Relaxed structures from a DFT study of Al(N(CH3)2)3F adsorbed on Al-terminated Al3Ti(110)

They can include metastable forms and reference structures, such as a clean host or a free molecule. Learned potentials proposed many of the starting structures, and made any amorphous part.

A slab (Al89C6FH18N3Ti24), relaxed in rev-vdW-DF2 with the first 64 atoms held:
141
Lattice="13.8447 0 0 -3.1364 13.4847 0 0 0 27.5" pbc="T T F"
Al 2.4 0.843 6
Al 9.322 0.843 6
Al 0.277 2.528 6
Al 7.2 2.528 6
Al 5.077 4.214 6
Al 11.999 4.214 6
Al 2.954 5.9 6
Al 9.877 5.9 6
Al 0.832 7.585 6
Al 7.754 7.585 6
Al -1.291 9.271 6
Al 5.631 9.271 6
Al 3.509 10.956 6
Al 10.431 10.956 6
Al 1.386 12.642 6
Al 8.309 12.642 6
Al 0 0 7.355
Ti 6.922 0 7.355
Al 4.8 1.686 7.355
Ti 11.722 1.686 7.355
Ti 2.677 3.371 7.355
Al 9.599 3.371 7.355
Al 0.554 5.057 7.355
Ti 7.477 5.057 7.355
Ti -1.568 6.742 7.355
Al 5.354 6.742 7.355
Ti 3.232 8.428 7.355
Al 10.154 8.428 7.355
Al 1.109 10.114 7.355
Ti 8.031 10.114 7.355
Ti -1.014 11.799 7.355
Al 5.909 11.799 7.355
Al 2.4 0.843 8.71
Al 9.322 0.843 8.71
Al 0.277 2.528 8.71
Al 7.2 2.528 8.71
Al 5.077 4.214 8.71
Al 11.999 4.214 8.71
Al 2.954 5.9 8.71
Al 9.877 5.9 8.71
Al 0.832 7.585 8.71
Al 7.754 7.585 8.71
Al -1.291 9.271 8.71
Al 5.631 9.271 8.71
Al 3.509 10.956 8.71
Al 10.431 10.956 8.71
Al 1.386 12.642 8.71
Al 8.309 12.642 8.71
Ti 0 0 10.066
Al 6.922 0 10.066
Ti 4.8 1.686 10.066
Al 11.722 1.686 10.066
Al 2.677 3.371 10.066
Ti 9.599 3.371 10.066
Ti 0.554 5.057 10.066
Al 7.477 5.057 10.066
Al -1.568 6.742 10.066
Ti 5.354 6.742 10.066
Al 3.232 8.428 10.066
Ti 10.154 8.428 10.066
Ti 1.109 10.114 10.066
Al 8.031 10.114 10.066
Al -1.014 11.799 10.066
Ti 5.909 11.799 10.066
Al 5.086 4.207 11.343
Al 3.502 10.951 11.349
Al 2.396 0.847 11.414
Al 9.326 0.832 11.416
Al 0.282 2.54 11.414
Al 7.206 2.52 11.413
Al 12.005 4.223 11.42
Al 2.964 5.901 11.425
Al 9.882 5.902 11.417
Al 7.759 7.59 11.401
Al -1.304 9.271 11.391
Al 10.423 10.957 11.416
Al 1.382 12.643 11.403
Al 8.309 12.636 11.42
Al 0.826 7.591 11.456
Al 5.625 9.269 11.491
Ti 3.211 8.422 12.721
Ti 11.73 1.69 12.783
Ti 2.704 3.378 12.768
Ti 7.496 5.044 12.765
Ti -1.558 6.767 12.805
Ti 8.017 10.097 12.804
Ti -1.03 11.81 12.77
Ti 3.788 13.469 12.773
Al 4.797 1.649 12.938
Al 5.354 6.724 12.931
Al 1.07 10.107 12.888
Al 13.839 0.006 12.968
Al 9.618 3.372 12.966
Al 10.141 8.427 12.959
Al 5.889 11.746 13.044
Al 0.636 5.163 13.092
Al 5.129 4.139 13.923
Al 3.465 10.942 13.921
Al 0.295 2.548 14.05
Al 7.739 7.597 14.033
Al -1.323 9.281 14.014
Al 1.371 12.648 14.042
Al 9.337 0.838 14.059
Al 2.397 0.857 14.063
Al 7.227 2.501 14.055
Al 12.024 4.235 14.062
Al 9.882 5.903 14.068
Al 10.413 10.961 14.063
Al 8.3 12.633 14.069
Al 3.056 5.89 14.201
Al 0.958 7.78 14.313
Al 5.39 9.078 14.378
H 1.839 10.297 15.912
H 5.438 5.738 16.205
N 3.304 5.858 16.23
H 1.268 5.204 16.312
N 1.312 8.262 16.298
N 4.848 8.821 16.37
H 0.158 10.059 16.415
H 3.807 10.705 16.478
H 2.466 3.949 16.624
H 4.606 4.205 16.555
C 1.193 9.715 16.584
C 4.582 5.297 16.73
H 6.368 7.333 16.666
Al 3.172 7.736 16.675
C 2.225 5.01 16.81
H 0.144 6.566 16.932
H 5.525 10.777 16.918
C 4.613 10.161 16.993
H -0.656 8.132 17.085
C 0.311 7.613 17.2
C 5.984 8.238 17.151
H 6.812 8.966 17.184
H 1.463 9.929 17.634
H 4.69 5.466 17.817
H 2.125 5.174 17.896
H 4.341 10.052 18.056
H 5.678 8.002 18.183
H 0.629 7.677 18.253
F 3.183 7.774 18.376

A slab (Al89C6FH18N3Ti24), relaxed in rev-vdW-DF2 with the first 64 atoms held:
141
Lattice="13.8447 0 0 -3.1364 13.4847 0 0 0 27.5" pbc="T T F"
Al 2.4 0.843 6
Al 9.322 0.843 6
Al 0.277 2.528 6
Al 7.2 2.528 6
Al 5.077 4.214 6
Al 11.999 4.214 6
Al 2.954 5.9 6
Al 9.877 5.9 6
Al 0.832 7.585 6
Al 7.754 7.585 6
Al -1.291 9.271 6
Al 5.631 9.271 6
Al 3.509 10.956 6
Al 10.431 10.956 6
Al 1.386 12.642 6
Al 8.309 12.642 6
Al 0 0 7.355
Ti 6.922 0 7.355
Al 4.8 1.686 7.355
Ti 11.722 1.686 7.355
Ti 2.677 3.371 7.355
Al 9.599 3.371 7.355
Al 0.554 5.057 7.355
Ti 7.477 5.057 7.355
Ti -1.568 6.742 7.355
Al 5.354 6.742 7.355
Ti 3.232 8.428 7.355
Al 10.154 8.428 7.355
Al 1.109 10.114 7.355
Ti 8.031 10.114 7.355
Ti -1.014 11.799 7.355
Al 5.909 11.799 7.355
Al 2.4 0.843 8.71
Al 9.322 0.843 8.71
Al 0.277 2.528 8.71
Al 7.2 2.528 8.71
Al 5.077 4.214 8.71
Al 11.999 4.214 8.71
Al 2.954 5.9 8.71
Al 9.877 5.9 8.71
Al 0.832 7.585 8.71
Al 7.754 7.585 8.71
Al -1.291 9.271 8.71
Al 5.631 9.271 8.71
Al 3.509 10.956 8.71
Al 10.431 10.956 8.71
Al 1.386 12.642 8.71
Al 8.309 12.642 8.71
Ti 0 0 10.066
Al 6.922 0 10.066
Ti 4.8 1.686 10.066
Al 11.722 1.686 10.066
Al 2.677 3.371 10.066
Ti 9.599 3.371 10.066
Ti 0.554 5.057 10.066
Al 7.477 5.057 10.066
Al -1.568 6.742 10.066
Ti 5.354 6.742 10.066
Al 3.232 8.428 10.066
Ti 10.154 8.428 10.066
Ti 1.109 10.114 10.066
Al 8.031 10.114 10.066
Al -1.014 11.799 10.066
Ti 5.909 11.799 10.066
Al 2.407 0.836 11.361
Al 9.329 0.846 11.417
Al 0.281 2.522 11.441
Al 7.205 2.529 11.415
Al 5.077 4.214 11.413
Al 11.991 4.217 11.441
Al 2.949 5.892 11.413
Al 9.868 5.905 11.361
Al 0.825 7.579 11.413
Al 7.748 7.59 11.413
Al -1.292 9.271 11.413
Al 5.627 9.271 11.414
Al 3.509 10.953 11.414
Al 10.43 10.962 11.415
Al 1.392 12.638 11.413
Al 8.31 12.65 11.417
Ti 11.737 1.706 12.784
Ti 2.686 3.353 12.756
Ti 7.467 5.061 12.772
Ti 12.255 6.748 12.756
Ti 3.217 8.411 12.787
Ti 8.025 10.123 12.779
Ti -1.009 11.792 12.772
Ti 3.795 13.482 12.779
Al 0.013 0.025 12.983
Al 4.824 1.689 12.951
Al 9.619 3.391 12.982
Al 0.496 4.985 13.024
Al 5.342 6.737 12.968
Al 10.15 8.454 12.951
Al 1.105 10.102 12.968
Al 5.908 11.8 12.968
Al 2.45 0.814 13.956
Al 9.835 5.944 13.954
Al 9.336 0.851 14.058
Al 7.204 2.527 14.063
Al 5.068 4.207 14.062
Al 2.933 5.869 14.063
Al 0.804 7.559 14.063
Al 7.734 7.602 14.055
Al -1.297 9.262 14.062
Al 5.618 9.27 14.062
Al 3.509 10.945 14.062
Al 10.427 10.962 14.063
Al 1.405 12.628 14.055
Al 8.311 12.658 14.058
Al 0.315 2.497 14.274
Al 11.956 4.245 14.274
N 0.467 2.419 16.306
N 11.841 4.38 16.306
H 0.353 0.286 16.383
H 2.426 3.273 16.368
H 9.788 3.788 16.384
H 12.23 6.482 16.365
H 12.627 1.113 16.476
H 2.394 1.492 16.497
H 10.948 2.444 16.478
H 10.502 6.047 16.492
F 0.728 5.284 16.573
C -0.168 1.167 16.798
C 1.876 2.424 16.794
C 10.765 3.479 16.799
C 11.526 5.754 16.791
Al -0.274 4.023 17.107
H -0.116 1.11 17.898
H 1.895 2.486 17.897
H 10.698 3.518 17.899
H 11.581 5.788 17.895
N -0.33 3.953 18.911
H 0.977 5.605 19.068
H 12.207 2.305 19.158
C 0.421 4.908 19.71
C 12.781 3.031 19.752
H -0.389 2.451 20.419
H 12.061 3.556 20.416
H 1.153 4.402 20.376
H -0.244 5.507 20.367

A slab (Al89C6FH18N3Ti24), relaxed in rev-vdW-DF2 with the first 64 atoms held:
141
Lattice="13.8447 0 0 -3.1364 13.4847 0 0 0 27.5" pbc="T T F"
Al 2.4 0.843 6
Al 9.322 0.843 6
Al 0.277 2.528 6
Al 7.2 2.528 6
Al 5.077 4.214 6
Al 11.999 4.214 6
Al 2.954 5.9 6
Al 9.877 5.9 6
Al 0.832 7.585 6
Al 7.754 7.585 6
Al -1.291 9.271 6
Al 5.631 9.271 6
Al 3.509 10.956 6
Al 10.431 10.956 6
Al 1.386 12.642 6
Al 8.309 12.642 6
Al 0 0 7.355
Ti 6.922 0 7.355
Al 4.8 1.686 7.355
Ti 11.722 1.686 7.355
Ti 2.677 3.371 7.355
Al 9.599 3.371 7.355
Al 0.554 5.057 7.355
Ti 7.477 5.057 7.355
Ti -1.568 6.742 7.355
Al 5.354 6.742 7.355
Ti 3.232 8.428 7.355
Al 10.154 8.428 7.355
Al 1.109 10.114 7.355
Ti 8.031 10.114 7.355
Ti -1.014 11.799 7.355
Al 5.909 11.799 7.355
Al 2.4 0.843 8.71
Al 9.322 0.843 8.71
Al 0.277 2.528 8.71
Al 7.2 2.528 8.71
Al 5.077 4.214 8.71
Al 11.999 4.214 8.71
Al 2.954 5.9 8.71
Al 9.877 5.9 8.71
Al 0.832 7.585 8.71
Al 7.754 7.585 8.71
Al -1.291 9.271 8.71
Al 5.631 9.271 8.71
Al 3.509 10.956 8.71
Al 10.431 10.956 8.71
Al 1.386 12.642 8.71
Al 8.309 12.642 8.71
Ti 0 0 10.066
Al 6.922 0 10.066
Ti 4.8 1.686 10.066
Al 11.722 1.686 10.066
Al 2.677 3.371 10.066
Ti 9.599 3.371 10.066
Ti 0.554 5.057 10.066
Al 7.477 5.057 10.066
Al -1.568 6.742 10.066
Ti 5.354 6.742 10.066
Al 3.232 8.428 10.066
Ti 10.154 8.428 10.066
Ti 1.109 10.114 10.066
Al 8.031 10.114 10.066
Al -1.014 11.799 10.066
Ti 5.909 11.799 10.066
Al 9.32 0.842 11.348
Al 7.758 7.57 11.335
Al 2.38 0.843 11.418
Al 0.267 2.53 11.417
Al 7.2 2.535 11.4
Al 5.072 4.216 11.414
Al 12.001 4.211 11.417
Al 2.957 5.908 11.422
Al 9.886 5.899 11.413
Al 0.844 7.591 11.424
Al -1.276 9.273 11.419
Al 5.637 9.259 11.422
Al 10.428 10.949 11.406
Al 3.496 10.963 11.443
Al 1.373 12.653 11.386
Al 8.3 12.628 11.492
Ti 6.901 0.023 12.735
Ti 8.049 10.071 12.727
Ti 11.693 1.666 12.792
Ti 2.666 3.374 12.783
Ti 7.484 5.046 12.761
Ti -1.55 6.739 12.779
Ti 3.266 8.464 12.812
Ti -1.029 11.799 12.788
Al 10.194 8.424 12.941
Al 5.857 11.736 12.92
Al 4.788 1.706 12.954
Al 9.612 3.389 12.952
Al 0.558 5.059 12.972
Al 5.364 6.747 12.982
Al 1.142 10.141 13.033
Al 10.657 13.452 13.033
Al 9.299 0.867 13.92
Al 7.829 7.53 13.903
Al 7.19 2.546 14.033
Al 10.381 10.94 14.042
Al 1.358 12.673 14.002
Al 2.387 0.854 14.058
Al 0.254 2.511 14.065
Al 5.066 4.217 14.063
Al 12.009 4.197 14.064
Al 2.955 5.913 14.066
Al 9.914 5.882 14.057
Al 0.853 7.6 14.07
Al -1.29 9.274 14.069
Al 5.724 9.206 14.201
Al 3.564 11.06 14.283
Al 8.049 12.414 14.397
H 7.389 0.088 15.963
H 8.151 9.272 16.131
N 6.021 9.174 16.24
N 3.941 11.481 16.283
H 9.293 0.517 16.448
H 4.079 8.281 16.351
N 7.351 12.209 16.4
H 7.502 7.663 16.519
H 2.636 13.153 16.528
C 3.706 12.906 16.642
H 5.422 7.189 16.692
C 7.369 8.748 16.695
H 2.9 9.661 16.767
H 8.994 10.87 16.781
Al 5.783 11.018 16.756
H 10.995 0.748 16.886
C 5.053 8.216 16.85
C 10.139 0.059 16.98
H 1.953 11.143 16.955
C 2.955 10.703 17.097
C 8.529 11.761 17.214
H 9.289 12.56 17.218
H 3.995 13.099 17.691
H 7.497 8.925 17.778
H 4.938 8.389 17.934
H 6.736 13.448 18.047
H 3.206 10.738 18.17
H 8.235 11.556 18.257
F 5.769 11.034 18.45

A slab (Al89C6FH18N3Ti24), relaxed in rev-vdW-DF2 with the first 64 atoms held:
141
Lattice="13.8447 0 0 -3.1364 13.4847 0 0 0 27.5" pbc="T T F"
Al 2.4 0.843 6
Al 9.322 0.843 6
Al 0.277 2.528 6
Al 7.2 2.528 6
Al 5.077 4.214 6
Al 11.999 4.214 6
Al 2.954 5.9 6
Al 9.877 5.9 6
Al 0.832 7.585 6
Al 7.754 7.585 6
Al -1.291 9.271 6
Al 5.631 9.271 6
Al 3.509 10.956 6
Al 10.431 10.956 6
Al 1.386 12.642 6
Al 8.309 12.642 6
Al 0 0 7.355
Ti 6.922 0 7.355
Al 4.8 1.686 7.355
Ti 11.722 1.686 7.355
Ti 2.677 3.371 7.355
Al 9.599 3.371 7.355
Al 0.554 5.057 7.355
Ti 7.477 5.057 7.355
Ti -1.568 6.742 7.355
Al 5.354 6.742 7.355
Ti 3.232 8.428 7.355
Al 10.154 8.428 7.355
Al 1.109 10.114 7.355
Ti 8.031 10.114 7.355
Ti -1.014 11.799 7.355
Al 5.909 11.799 7.355
Al 2.4 0.843 8.71
Al 9.322 0.843 8.71
Al 0.277 2.528 8.71
Al 7.2 2.528 8.71
Al 5.077 4.214 8.71
Al 11.999 4.214 8.71
Al 2.954 5.9 8.71
Al 9.877 5.9 8.71
Al 0.832 7.585 8.71
Al 7.754 7.585 8.71
Al -1.291 9.271 8.71
Al 5.631 9.271 8.71
Al 3.509 10.956 8.71
Al 10.431 10.956 8.71
Al 1.386 12.642 8.71
Al 8.309 12.642 8.71
Ti 0 0 10.066
Al 6.922 0 10.066
Ti 4.8 1.686 10.066
Al 11.722 1.686 10.066
Al 2.677 3.371 10.066
Ti 9.599 3.371 10.066
Ti 0.554 5.057 10.066
Al 7.477 5.057 10.066
Al -1.568 6.742 10.066
Ti 5.354 6.742 10.066
Al 3.232 8.428 10.066
Ti 10.154 8.428 10.066
Ti 1.109 10.114 10.066
Al 8.031 10.114 10.066
Al -1.014 11.799 10.066
Ti 5.909 11.799 10.066
Al 2.394 0.835 11.394
Al 9.317 0.849 11.364
Al 0.271 2.521 11.407
Al 7.197 2.534 11.413
Al 5.075 4.214 11.414
Al 11.999 4.213 11.415
Al 2.955 5.897 11.414
Al 9.877 5.904 11.414
Al 0.837 7.582 11.413
Al 7.755 7.591 11.412
Al -1.283 9.268 11.368
Al 5.637 9.273 11.411
Al 3.513 10.957 11.412
Al 1.386 12.643 11.415
Al 10.434 10.948 11.454
Al 8.3 12.643 11.454
Ti 6.916 0.004 12.771
Ti 11.705 1.685 12.771
Ti 2.668 3.359 12.78
Ti 7.474 5.064 12.778
Ti -1.563 6.738 12.773
Ti 3.239 8.426 12.778
Ti 8.042 10.127 12.776
Ti -1.009 11.783 12.768
Al 4.802 1.689 12.959
Al 9.599 3.394 12.952
Al 0.554 5.052 12.964
Al 5.352 6.739 12.965
Al 10.168 8.457 12.977
Al 1.13 10.118 12.951
Al 5.929 11.817 12.968
Al 10.642 13.402 13.062
Al 2.405 0.83 14.013
Al 9.291 0.884 13.959
Al 0.26 2.518 14.046
Al 7.755 7.598 14.049
Al -1.246 9.254 13.968
Al 5.642 9.273 14.047
Al 7.185 2.544 14.057
Al 5.067 4.214 14.062
Al 11.995 4.209 14.063
Al 2.955 5.889 14.062
Al 9.875 5.906 14.061
Al 0.849 7.575 14.057
Al 3.514 10.955 14.059
Al 1.383 12.637 14.062
Al 10.445 10.914 14.325
Al 8.248 12.634 14.32
H 0.942 0.219 16.126
H 10.487 8.595 16.233
H 5.923 12.161 16.203
N 8.002 12.666 16.347
H 8.883 9.36 16.383
N 10.526 10.734 16.366
H 7.021 10.766 16.361
H 9.864 0.901 16.482
H 11.612 1.262 16.54
H -1.378 9.841 16.53
H -1.375 11.624 16.538
C 9.927 9.411 16.725
C 6.84 11.796 16.7
H 0.302 1.746 16.787
C 10.843 0.547 16.863
C -1.921 10.738 16.887
C 0.742 0.753 17.073
Al 9.556 12.086 17.379
H 1.724 0.979 17.542
H 9.95 9.256 17.815
H 6.681 11.786 17.789
N 10.599 13.461 17.923
H 10.785 0.547 17.966
H -1.914 10.719 17.99
F 8.906 11.31 18.732
H 13.064 1.598 19.141
C 13.544 0.598 19.222
H 0.668 0.75 19.739
H 9.778 13.452 19.866
